Relaxed structures from a DFT study of the etch step (*O)2SiF(OH) + HF(g) + HF(g) → (*O)SiF2(OH) + *OH + HF(g) (HF breaking the Si-O back bond, with a second HF as the proton's relay) on α-quartz SiO2(0001) with 9.7 geminal silanols per nm²

They can include metastable forms and reference structures, such as a clean host or a free molecule. Learned potentials proposed many of the starting structures, and made any amorphous part.

A slab (F3H29O83Si35), relaxed in r2SCAN+rVV10 with the first 56 atoms held:
150
Lattice="12.8783 0 0 -6.4392 11.153 0 0 0 27.5" pbc="T T F"
O 4.898 0.035 6
H 0.004 0.703 6.009
O 0.299 1.628 6
H 8.283 2.296 6.009
O 8.578 3.221 6
H 3.683 3.89 6.009
O 3.978 4.815 6
H -0.916 5.483 6.009
O -0.621 6.408 6
H 7.363 7.076 6.009
O 7.658 8.001 6
H 2.764 8.669 6.009
O 3.058 9.595 6
H -1.836 10.263 6.009
H 6.634 0.006 6.192
H 2.035 1.599 6.192
H 10.314 3.192 6.192
H 5.714 4.786 6.192
H 1.115 6.379 6.192
H -3.484 7.972 6.192
H 4.794 9.565 6.192
O 7.541 0.274 6.441
O 2.942 1.867 6.441
O -1.658 3.46 6.441
O 6.621 5.053 6.441
O 2.022 6.647 6.441
O -2.578 8.24 6.441
O 5.701 9.833 6.441
Si 4.106 0.968 7.098
Si -0.493 2.562 7.098
Si 7.786 4.155 7.098
Si 3.187 5.748 7.098
Si -1.413 7.341 7.098
Si 6.866 8.935 7.098
Si 2.267 10.528 7.098
O 9.677 0.513 7.697
O 5.077 2.107 7.697
O 0.478 3.7 7.697
O 8.757 5.293 7.697
O 4.157 6.887 7.697
O -0.442 8.48 7.697
O -5.042 10.073 7.697
O -0.869 1.538 8.291
O 7.41 3.131 8.291
O 2.81 4.724 8.291
O -1.789 6.317 8.291
O 6.49 7.911 8.291
O 1.891 9.504 8.291
O -2.709 11.097 8.291
Si 10.744 0.739 8.89
Si 6.144 2.333 8.89
Si 1.545 3.926 8.89
Si -3.054 5.519 8.89
Si 5.225 7.113 8.89
Si 0.625 8.706 8.89
Si -3.974 10.299 8.89
O 6.631 0.914 9.476
O 2.028 2.507 9.483
O 10.293 4.099 9.487
O 5.7 5.699 9.506
O 1.101 7.29 9.491
O -3.506 8.879 9.484
O 4.79 10.474 9.475
O 10.05 1.565 10.087
O 5.463 3.163 10.095
O 0.866 4.759 10.091
O 9.139 6.359 10.095
O 4.55 7.955 10.095
O -0.064 9.544 10.088
O -4.654 11.134 10.096
Si 1.731 1.479 10.693
Si 9.998 3.059 10.689
Si 5.413 4.655 10.707
Si 0.823 6.25 10.698
Si -3.777 7.854 10.703
Si 4.517 9.452 10.694
Si -0.105 11.04 10.686
O 4.879 0.132 11.339
O 0.269 1.705 11.336
O 8.53 3.265 11.328
O -0.642 6.447 11.346
O 3.949 4.854 11.357
O 7.667 8.089 11.406
O 3.062 9.681 11.362
O 7.454 0.109 11.832
O 2.851 1.704 11.84
O -1.768 3.278 11.836
O 1.956 6.482 11.828
O -2.625 8.091 11.812
O 5.655 9.702 11.814
O 6.533 4.859 11.86
Si 4.161 1.027 12.479
Si -0.446 2.612 12.471
Si 7.844 4.159 12.485
Si 3.246 5.773 12.489
Si -1.338 7.38 12.467
Si 6.932 9.017 12.516
Si 2.341 10.606 12.472
O 9.788 0.595 12.989
O 5.205 2.127 13.03
O 0.572 3.757 12.963
O 8.916 5.237 13.013
O 4.326 6.849 13.008
O -0.246 8.456 12.966
O -4.897 10.112 13.074
O 3.775 0.129 13.763
O -0.847 1.733 13.766
O 7.427 3.257 13.768
O 2.782 4.915 13.775
O -1.798 6.543 13.767
O 6.457 8.166 13.796
O 1.907 9.749 13.776
Si 0.667 8.827 14.249
Si 10.766 0.857 14.267
Si 6.114 2.49 14.31
Si 1.499 4.061 14.262
Si -3.033 5.633 14.281
Si 5.239 7.231 14.296
Si -3.873 10.363 14.295
O 2.148 2.748 14.93
O -3.126 9.088 14.936
O 4.943 10.7 14.933
H 6.394 0.245 15.026
O -2.269 4.414 15.015
O 6.046 6.013 14.989
O 1.381 7.589 14.997
H 4.515 9.852 15.146
O 6.651 1.196 15.171
H 10.235 3.526 15.193
H 5.648 5.148 15.227
H 0.976 6.711 15.166
H -3.55 8.229 15.155
O -0.27 9.763 15.22
O 9.924 1.821 15.305
O 5.352 3.485 15.338
H -0.345 4.806 15.286
O 0.612 4.993 15.275
H 7.964 6.37 15.265
O 8.924 6.546 15.278
H 3.333 7.86 15.296
O 4.283 8.071 15.32
H -1.215 9.522 15.25
H 8.985 1.619 15.394
H 1.647 2.067 15.387
F -4.66 11.15 15.421
H 4.65 3.12 15.914
H 6.492 1.259 16.705
F 3.981 2.181 17.225
F 6.272 1.304 17.649
H 4.796 1.818 17.559

A slab (F2H28O83Si35), relaxed in r2SCAN+rVV10 with the first 56 atoms held:
148
Lattice="12.8783 0 0 -6.4392 11.153 0 0 0 27.5" pbc="T T F"
O 4.898 0.035 6
H 0.004 0.703 6.009
O 0.299 1.628 6
H 8.283 2.296 6.009
O 8.578 3.221 6
H 3.683 3.89 6.009
O 3.978 4.815 6
H -0.916 5.483 6.009
O -0.621 6.408 6
H 7.363 7.076 6.009
O 7.658 8.001 6
H 2.764 8.669 6.009
O 3.058 9.595 6
H -1.836 10.263 6.009
H 6.634 0.006 6.192
H 2.035 1.599 6.192
H 10.314 3.192 6.192
H 5.714 4.786 6.192
H 1.115 6.379 6.192
H -3.484 7.972 6.192
H 4.794 9.565 6.192
O 7.541 0.274 6.441
O 2.942 1.867 6.441
O -1.658 3.46 6.441
O 6.621 5.053 6.441
O 2.022 6.647 6.441
O -2.578 8.24 6.441
O 5.701 9.833 6.441
Si 4.106 0.968 7.098
Si -0.493 2.562 7.098
Si 7.786 4.155 7.098
Si 3.187 5.748 7.098
Si -1.413 7.341 7.098
Si 6.866 8.935 7.098
Si 2.267 10.528 7.098
O 9.677 0.513 7.697
O 5.077 2.107 7.697
O 0.478 3.7 7.697
O 8.757 5.293 7.697
O 4.157 6.887 7.697
O -0.442 8.48 7.697
O -5.042 10.073 7.697
O -0.869 1.538 8.291
O 7.41 3.131 8.291
O 2.81 4.724 8.291
O -1.789 6.317 8.291
O 6.49 7.911 8.291
O 1.891 9.504 8.291
O -2.709 11.097 8.291
Si 10.744 0.739 8.89
Si 6.144 2.333 8.89
Si 1.545 3.926 8.89
Si -3.054 5.519 8.89
Si 5.225 7.113 8.89
Si 0.625 8.706 8.89
Si -3.974 10.299 8.89
O 6.716 0.924 9.427
O 2.023 2.516 9.514
O 10.277 4.107 9.512
O 5.672 5.681 9.48
O 1.057 7.285 9.515
O -3.469 8.886 9.467
O 4.805 10.489 9.509
O 10.031 1.57 10.076
O 5.455 3.146 10.098
O 0.815 4.753 10.071
O 9.151 6.385 10.094
O 4.571 7.958 10.104
O -0.063 9.551 10.077
O -4.652 11.125 10.103
Si -0.075 11.061 10.627
Si 1.718 1.467 10.709
Si 9.973 3.052 10.702
Si 5.381 4.647 10.688
Si 0.754 6.231 10.703
Si -3.752 7.883 10.698
Si 4.52 9.451 10.717
O 4.874 0.235 11.141
O 0.241 1.661 11.332
O 8.503 3.254 11.345
O 3.905 4.829 11.322
O 3.044 9.665 11.342
O -0.691 6.429 11.406
O 7.708 8.199 11.391
O 7.432 0.087 11.826
O -1.782 3.248 11.846
O 6.508 4.894 11.819
O 1.878 6.423 11.842
O -2.618 8.138 11.832
O 2.819 1.661 11.882
O 5.633 9.673 11.879
Si 4.207 1.015 12.388
Si -0.475 2.553 12.479
Si 7.811 4.198 12.465
Si 3.178 5.715 12.465
Si -1.38 7.371 12.528
Si 2.317 10.575 12.466
Si 6.882 8.924 12.576
O 8.907 5.275 12.948
O 9.786 0.545 12.977
O 5.185 2.152 12.975
O 0.583 3.659 12.982
O 4.199 6.82 12.998
O -0.31 8.454 13.058
H -2.524 10.192 13.289
O -5.053 9.912 13.473
O -2.417 11.099 13.594
O 6.414 7.846 13.66
O -0.874 1.684 13.778
O 7.359 3.383 13.788
O 2.771 4.847 13.764
O -1.91 6.593 13.84
O 1.906 9.691 13.757
Si 10.738 0.803 14.274
Si 6.139 2.43 14.26
Si 1.497 3.998 14.272
Si -3.109 5.595 14.29
Si 5.144 7.093 14.283
Si 0.677 8.799 14.298
O 6.931 1.169 14.886
O -2.268 4.352 14.909
O 4.97 10.65 14.914
O 2.226 2.748 15
O 5.852 5.831 15.004
O 1.408 7.531 14.985
Si -4.642 9.815 15.04
H 6.535 0.309 15.128
F -3.159 9.226 15.13
H 10.217 3.49 15.153
H -0.368 4.746 15.247
H 5.443 4.974 15.236
H 7.812 6.03 15.223
H 0.985 6.671 15.178
H 4.553 9.808 15.171
H 8.903 1.556 15.294
O 9.86 1.729 15.305
H 1.775 1.939 15.267
H 4.259 3.034 15.318
O 5.211 3.228 15.349
O 0.591 4.924 15.271
H 3.319 7.854 15.287
O 4.279 8.022 15.309
O 8.744 6.287 15.351
H -1.119 9.573 15.407
O -0.165 9.717 15.363
F 1.805 0.133 15.614
O 7.366 8.928 16.052
H 7.706 8.03 16.162
